Relaxed surfaces of NbAgBi2Te2O10 (P-1)

Miller indices refer to the conventional cell with roughly a = 5.8 Å, b = 5.7 Å, c = 7.9 Å, alpha = 88.6°, beta = 105.4°, gamma = 87.4°. A slab's termination, or an adsorbate's site, needn't be the most stable one. Unless it was free, the lattice is the bulk crystal's, which may come from another functional.

A (100) slab with CO added as an adsorbate (8 Ag, 16 Bi, 1 C, 8 Nb, 81 O and 16 Te atoms), relaxed in r2SCAN with the first 66 atoms held:
130
Lattice="11.0549 0 0 -0.6182 15.7926 0 0 0 25.8703" pbc="T T F"
O 4.329 3.549 6.835
O 9.857 3.549 6.835
O 3.776 11.312 6.792
O 9.303 11.312 6.792
Bi -0.012 5.391 6.928
Bi 5.515 5.391 6.928
Bi -0.418 13.009 6.852
Bi 5.11 13.009 6.852
O 0.242 15.451 7.103
O 5.769 15.451 7.103
Ag 2.269 14.965 7.158
Ag 7.796 14.965 7.158
O 0.873 7.587 7.472
O 6.401 7.587 7.472
Te 3.026 2.606 7.814
Te 8.553 2.606 7.814
Te 2.61 10.29 7.899
Te 8.137 10.29 7.899
O 4.068 1.056 8.172
O 9.596 1.056 8.172
O 3.876 13.985 8.159
O 9.403 13.985 8.159
O 1.435 4.601 8.301
O 6.963 4.601 8.301
O 4.288 6.193 8.338
O 9.816 6.193 8.338
O 3.841 8.93 8.261
O 9.368 8.93 8.261
O 1.033 12.312 8.298
O 6.561 12.312 8.298
Nb 0.157 0.021 8.82
Nb 5.685 0.021 8.82
Nb -0.165 7.872 8.918
Nb 5.362 7.872 8.918
O 1.088 1.545 9.314
O 6.616 1.545 9.314
O 3.407 3.39 9.483
O 8.935 3.39 9.483
O 3.076 11.218 9.49
O 8.603 11.218 9.49
O 0.763 9.445 9.591
O 6.29 9.445 9.591
Te 2.007 13.021 9.826
Te 7.534 13.021 9.826
O 0.615 14.518 9.81
O 6.143 14.518 9.81
Te 2.352 5.262 9.874
Te 7.88 5.262 9.874
O 0.903 6.639 10.13
O 6.43 6.639 10.13
O 4.037 15.787 10.671
O 9.565 15.787 10.671
O 4.322 7.971 10.922
O 9.85 7.971 10.922
Bi -0.014 2.618 11.07
Bi 5.514 2.618 11.07
O 1.408 4.274 11.212
O 6.935 4.274 11.212
Bi -0.368 10.437 11.163
Bi 5.159 10.437 11.163
O 1.03 12.172 11.2
O 6.557 12.172 11.2
Ag 2.895 0.742 11.572
Ag 8.423 0.742 11.572
Ag 2.522 8.639 11.798
Ag 8.05 8.639 11.798
O 3.991 5.119 12.159
O 9.508 5.16 12.183
O 3.692 13.038 12.175
O 9.286 13.027 12.172
Bi 5.134 14.693 12.199
Bi -0.358 14.767 12.222
Bi -0.086 6.774 12.304
Bi 5.427 6.773 12.306
O 1.088 1.413 12.457
O 6.632 1.438 12.466
O 0.799 9.397 12.697
O 6.259 9.355 12.714
O 4.502 2.753 13.226
O 10.029 2.78 13.247
Te 3.056 4.119 13.488
Te 8.603 4.156 13.53
O 4.133 10.674 13.452
O 9.903 10.766 13.567
Te 2.732 12.145 13.559
Te 8.423 12.154 13.593
O 4.011 15.741 13.735
O 9.545 15.76 13.777
O 1.993 6.009 13.909
O 7.49 6.053 13.938
O 7.272 13.905 13.919
O 1.664 13.96 13.931
O 4.274 7.819 14.028
O 9.953 7.898 14.088
Nb 5.581 1.5 14.421
Nb 0.028 1.526 14.477
Nb 5.131 9.394 14.539
Nb -0.142 9.394 14.555
O 1.122 3.203 15.037
O 6.651 3.159 15.049
O 3.763 12.874 15.035
O 7.045 0.392 15.126
O 3.981 4.772 15.063
O 9.526 4.838 15.082
O 9.402 12.909 15.09
O 1.528 0.458 15.164
O 1.449 8.376 15.291
O 6.337 11.093 15.253
O 6.694 8.33 15.352
O 1.174 11.133 15.36
Te 7.666 14.842 15.516
Te 2.196 14.926 15.476
Te 2.459 6.769 15.563
Te 7.804 6.814 15.623
O 4.509 1.79 15.855
O 10.041 1.835 15.909
O 4.163 9.845 16.068
Ag 8.078 10.219 16.084
O 10.11 9.833 16.226
Bi 5.391 3.929 16.45
Bi -0.082 4.039 16.447
Bi 5.103 12.125 16.513
Bi -0.186 12.169 16.525
O 6.576 5.789 16.602
O 1.146 5.853 16.568
O 6.503 13.789 16.59
O 1.125 13.888 16.652
Ag 2.169 9.891 16.996
C 1.728 9.615 18.897
O 1.456 9.417 19.978

A (100) slab with CO added as an adsorbate (8 Ag, 16 Bi, 1 C, 8 Nb, 81 O and 16 Te atoms), relaxed in r2SCAN with the first 66 atoms held:
130
Lattice="11.0549 0 0 -0.6182 15.7926 0 0 0 25.8703" pbc="T T F"
O 4.329 3.549 6.835
O 9.857 3.549 6.835
O 3.776 11.312 6.792
O 9.303 11.312 6.792
Bi -0.012 5.391 6.928
Bi 5.515 5.391 6.928
Bi -0.418 13.009 6.852
Bi 5.11 13.009 6.852
O 0.242 15.451 7.103
O 5.769 15.451 7.103
Ag 2.269 14.965 7.158
Ag 7.796 14.965 7.158
O 0.873 7.587 7.472
O 6.401 7.587 7.472
Te 3.026 2.606 7.814
Te 8.553 2.606 7.814
Te 2.61 10.29 7.899
Te 8.137 10.29 7.899
O 4.068 1.056 8.172
O 9.596 1.056 8.172
O 3.876 13.985 8.159
O 9.403 13.985 8.159
O 1.435 4.601 8.301
O 6.963 4.601 8.301
O 4.288 6.193 8.338
O 9.816 6.193 8.338
O 3.841 8.93 8.261
O 9.368 8.93 8.261
O 1.033 12.312 8.298
O 6.561 12.312 8.298
Nb 0.157 0.021 8.82
Nb 5.685 0.021 8.82
Nb -0.165 7.872 8.918
Nb 5.362 7.872 8.918
O 1.088 1.545 9.314
O 6.616 1.545 9.314
O 3.407 3.39 9.483
O 8.935 3.39 9.483
O 3.076 11.218 9.49
O 8.603 11.218 9.49
O 0.763 9.445 9.591
O 6.29 9.445 9.591
Te 2.007 13.021 9.826
Te 7.534 13.021 9.826
O 0.615 14.518 9.81
O 6.143 14.518 9.81
Te 2.352 5.262 9.874
Te 7.88 5.262 9.874
O 0.903 6.639 10.13
O 6.43 6.639 10.13
O 4.037 15.787 10.671
O 9.565 15.787 10.671
O 4.322 7.971 10.922
O 9.85 7.971 10.922
Bi -0.014 2.618 11.07
Bi 5.514 2.618 11.07
O 1.408 4.274 11.212
O 6.935 4.274 11.212
Bi -0.368 10.437 11.163
Bi 5.159 10.437 11.163
O 1.03 12.172 11.2
O 6.557 12.172 11.2
Ag 2.895 0.742 11.572
Ag 8.423 0.742 11.572
Ag 2.522 8.639 11.798
Ag 8.05 8.639 11.798
O 3.667 13.014 12.039
O 4.044 5.151 12.148
O 9.575 5.105 12.161
O 9.292 12.95 12.243
Bi -0.373 14.627 12.197
Bi 5.15 14.671 12.152
Bi -0.066 6.759 12.287
O 1.161 1.509 12.438
Bi 5.441 6.831 12.354
O 6.579 1.302 12.476
O 0.753 9.397 12.72
O 6.312 9.423 12.681
O 10.071 2.722 13.264
O 4.704 2.846 13.277
Te 8.704 4.123 13.535
Te 3.136 4.173 13.51
O 4.154 10.704 13.467
Te 8.184 12.049 13.544
Te 2.806 12.177 13.523
O 9.624 10.559 13.551
O 1.635 14.035 13.83
O 9.741 15.718 13.811
O 3.871 15.767 13.789
O 2.102 6.018 13.887
O 7.249 13.911 13.869
O 7.54 6.023 13.952
O 4.39 7.935 14.038
O 9.896 7.772 14.074
Nb 0.268 1.488 14.43
Nb 5.776 1.66 14.497
Nb -0.286 9.344 14.507
Nb 5.335 9.509 14.569
O 3.784 13.106 14.851
O 1.879 0.566 14.986
O 1.243 3.275 14.955
O 6.449 11.203 15.015
O 7.034 0.313 15.107
O 4.098 4.844 15.062
O 9.614 4.799 15.081
O 9.117 12.677 15.136
Te 2.653 15.019 15.083
O 6.774 3.17 15.206
O 1.355 8.36 15.2
O 6.898 8.418 15.312
O 0.687 11.128 15.383
Te 2.469 6.871 15.543
Te 7.79 14.827 15.45
Te 7.912 6.85 15.589
O 4.591 1.768 15.842
O 10.325 1.785 15.921
Ag 2.556 10.484 16.094
O 9.822 9.603 16.219
O 4.521 9.805 16.234
Bi 0.037 4.003 16.419
Bi 5.442 4.091 16.51
O 1.235 5.857 16.543
O 6.598 5.879 16.587
Bi 10.185 11.663 16.685
O 6.849 13.829 16.718
Bi 5.817 11.881 16.915
Ag 7.81 10.073 17.255
O 1.399 10.925 19.162
C 2.541 10.888 19.378
O 3.677 10.856 19.609

A (100) slab (8 Ag, 16 Bi, 8 Nb, 80 O and 16 Te atoms), relaxed in r2SCAN with the first 66 atoms held:
128
Lattice="11.0549 0 0 -0.6182 15.7926 0 0 0 25.8703" pbc="T T F"
O 4.329 3.549 6.835
O 9.857 3.549 6.835
O 3.776 11.312 6.792
O 9.303 11.312 6.792
Bi -0.012 5.391 6.928
Bi 5.515 5.391 6.928
Bi -0.418 13.009 6.852
Bi 5.11 13.009 6.852
O 0.242 15.451 7.103
O 5.769 15.451 7.103
Ag 2.269 14.965 7.158
Ag 7.796 14.965 7.158
O 0.873 7.587 7.472
O 6.401 7.587 7.472
Te 3.026 2.606 7.814
Te 8.553 2.606 7.814
Te 2.61 10.29 7.899
Te 8.137 10.29 7.899
O 4.068 1.056 8.172
O 9.596 1.056 8.172
O 3.876 13.985 8.159
O 9.403 13.985 8.159
O 1.435 4.601 8.301
O 6.963 4.601 8.301
O 4.288 6.193 8.338
O 9.816 6.193 8.338
O 3.841 8.93 8.261
O 9.368 8.93 8.261
O 1.033 12.312 8.298
O 6.561 12.312 8.298
Nb 0.157 0.021 8.82
Nb 5.685 0.021 8.82
Nb -0.165 7.872 8.918
Nb 5.362 7.872 8.918
O 1.088 1.545 9.314
O 6.616 1.545 9.314
O 3.407 3.39 9.483
O 8.935 3.39 9.483
O 3.076 11.218 9.49
O 8.603 11.218 9.49
O 0.763 9.445 9.591
O 6.29 9.445 9.591
Te 2.007 13.021 9.826
Te 7.534 13.021 9.826
O 0.615 14.518 9.81
O 6.143 14.518 9.81
Te 2.352 5.262 9.874
Te 7.88 5.262 9.874
O 0.903 6.639 10.13
O 6.43 6.639 10.13
O 4.037 15.787 10.671
O 9.565 15.787 10.671
O 4.322 7.971 10.922
O 9.85 7.971 10.922
Bi -0.014 2.618 11.07
Bi 5.514 2.618 11.07
O 1.408 4.274 11.212
O 6.935 4.274 11.212
Bi -0.368 10.437 11.163
Bi 5.159 10.437 11.163
O 1.03 12.172 11.2
O 6.557 12.172 11.2
Ag 2.895 0.742 11.572
Ag 8.423 0.742 11.572
Ag 2.522 8.639 11.798
Ag 8.05 8.639 11.798
O 4.008 5.111 12.159
O 9.533 5.111 12.159
O 3.774 13.005 12.175
O 9.301 13.001 12.173
Bi -0.36 14.739 12.209
Bi 5.17 14.739 12.208
Bi -0.097 6.762 12.3
Bi 5.432 6.764 12.3
O 1.096 1.411 12.45
O 6.625 1.414 12.45
O 0.76 9.387 12.7
O 6.289 9.386 12.699
O 4.521 2.749 13.24
O 10.048 2.749 13.24
Te 3.068 4.121 13.498
Te 8.595 4.12 13.499
Te 2.796 12.153 13.545
Te 8.32 12.153 13.544
O 4.186 10.659 13.559
O 9.704 10.652 13.562
O 4.042 15.733 13.781
O 9.564 15.733 13.78
O 2.008 5.992 13.891
O 7.534 5.99 13.892
O 1.728 13.959 13.881
O 7.254 13.961 13.878
O 4.327 7.84 14.055
O 9.856 7.836 14.056
Nb 0.059 1.514 14.454
Nb 5.588 1.513 14.453
Nb -0.268 9.359 14.551
Nb 5.26 9.361 14.552
O 1.134 3.188 15.038
O 6.662 3.19 15.038
O 1.577 0.452 15.113
O 7.109 0.456 15.112
O 3.986 4.784 15.07
O 9.513 4.784 15.069
O 3.764 12.859 15.08
O 9.293 12.862 15.074
O 1.345 8.324 15.203
O 6.872 8.323 15.203
O 0.918 11.192 15.207
O 6.451 11.189 15.212
Te 2.19 14.885 15.473
Te 7.721 14.888 15.469
Te 2.392 6.776 15.558
Te 7.918 6.775 15.56
O 4.546 1.8 15.897
O 10.072 1.798 15.897
Ag 2.524 10.211 16.211
Ag 8.057 10.206 16.213
O 4.552 9.728 16.264
O 10.086 9.724 16.268
Bi -0.096 3.993 16.446
Bi 5.43 3.99 16.446
O 1.093 5.831 16.541
O 6.618 5.832 16.543
Bi -0.31 12.166 16.519
Bi 5.223 12.169 16.521
O 1.026 13.861 16.581
O 6.554 13.864 16.576

A (100) slab (8 Ag, 16 Bi, 8 Nb, 80 O and 16 Te atoms), relaxed in HSE06+D4 with the first 66 atoms held:
128
Lattice="11.0549 0 0 -0.6182 15.7926 0 0 0 25.8703" pbc="T T F"
O 4.329 3.549 6.835
O 9.857 3.549 6.835
O 3.776 11.312 6.792
O 9.303 11.312 6.792
Bi -0.012 5.391 6.928
Bi 5.515 5.391 6.928
Bi -0.418 13.009 6.852
Bi 5.11 13.009 6.852
O 0.242 15.451 7.103
O 5.769 15.451 7.103
Ag 2.269 14.965 7.158
Ag 7.796 14.965 7.158
O 0.873 7.587 7.472
O 6.401 7.587 7.472
Te 3.026 2.606 7.814
Te 8.553 2.606 7.814
Te 2.61 10.29 7.899
Te 8.137 10.29 7.899
O 4.068 1.056 8.172
O 9.596 1.056 8.172
O 3.876 13.985 8.159
O 9.403 13.985 8.159
O 1.435 4.601 8.301
O 6.963 4.601 8.301
O 4.288 6.193 8.338
O 9.816 6.193 8.338
O 3.841 8.93 8.261
O 9.368 8.93 8.261
O 1.033 12.312 8.298
O 6.561 12.312 8.298
Nb 0.157 0.021 8.82
Nb 5.685 0.021 8.82
Nb -0.165 7.872 8.918
Nb 5.362 7.872 8.918
O 1.088 1.545 9.314
O 6.616 1.545 9.314
O 3.407 3.39 9.483
O 8.935 3.39 9.483
O 3.076 11.218 9.49
O 8.603 11.218 9.49
O 0.763 9.445 9.591
O 6.29 9.445 9.591
Te 2.007 13.021 9.826
Te 7.534 13.021 9.826
O 0.615 14.518 9.81
O 6.143 14.518 9.81
Te 2.352 5.262 9.874
Te 7.88 5.262 9.874
O 0.903 6.639 10.13
O 6.43 6.639 10.13
O 4.037 15.787 10.671
O 9.565 15.787 10.671
O 4.322 7.971 10.922
O 9.85 7.971 10.922
Bi -0.014 2.618 11.07
Bi 5.514 2.618 11.07
O 1.408 4.274 11.212
O 6.935 4.274 11.212
Bi -0.368 10.437 11.163
Bi 5.159 10.437 11.163
O 1.03 12.172 11.2
O 6.557 12.172 11.2
Ag 2.895 0.742 11.572
Ag 8.423 0.742 11.572
Ag 2.522 8.639 11.798
Ag 8.05 8.639 11.798
O 4.021 5.092 12.112
O 9.549 5.092 12.112
O 3.768 12.994 12.122
O 9.295 12.994 12.122
Bi -0.381 14.717 12.169
Bi 5.147 14.717 12.169
Bi -0.113 6.753 12.266
Bi 5.414 6.753 12.266
O 1.088 1.425 12.428
O 6.615 1.425 12.428
O 0.754 9.398 12.672
O 6.282 9.398 12.672
O 4.478 2.721 13.192
O 10.006 2.721 13.192
Te 3.062 4.114 13.43
Te 8.59 4.114 13.43
O 4.166 10.648 13.506
O 9.694 10.648 13.506
Te 2.786 12.146 13.482
Te 8.313 12.146 13.482
O 4.031 15.727 13.723
O 9.558 15.727 13.723
O 2.025 5.996 13.799
O 7.552 5.996 13.799
O 1.743 13.95 13.793
O 7.27 13.95 13.793
O 4.321 7.857 14.006
O 9.848 7.857 14.006
Nb 0.053 1.496 14.388
Nb 5.581 1.496 14.388
Nb -0.276 9.366 14.489
Nb 5.251 9.366 14.489
O 1.106 3.176 14.929
O 6.634 3.176 14.929
O 1.56 0.428 15.031
O 7.088 0.428 15.031
O 3.971 4.769 14.994
O 9.498 4.769 14.994
O 3.756 12.848 14.997
O 9.284 12.848 14.997
O 1.319 8.302 15.134
O 6.846 8.302 15.134
O 0.92 11.18 15.112
O 6.447 11.18 15.112
Te 2.19 14.881 15.372
Te 7.717 14.881 15.372
Te 2.381 6.773 15.459
Te 7.909 6.773 15.459
O 4.565 1.778 15.834
O 10.092 1.778 15.834
Ag 2.504 10.154 16.148
Ag 8.032 10.154 16.148
O 4.56 9.757 16.186
O 10.088 9.757 16.186
Bi -0.097 3.986 16.338
Bi 5.431 3.986 16.338
O 1.1 5.806 16.423
O 6.627 5.806 16.423
Bi -0.299 12.167 16.404
Bi 5.229 12.167 16.404
O 1.049 13.837 16.465
O 6.577 13.837 16.465
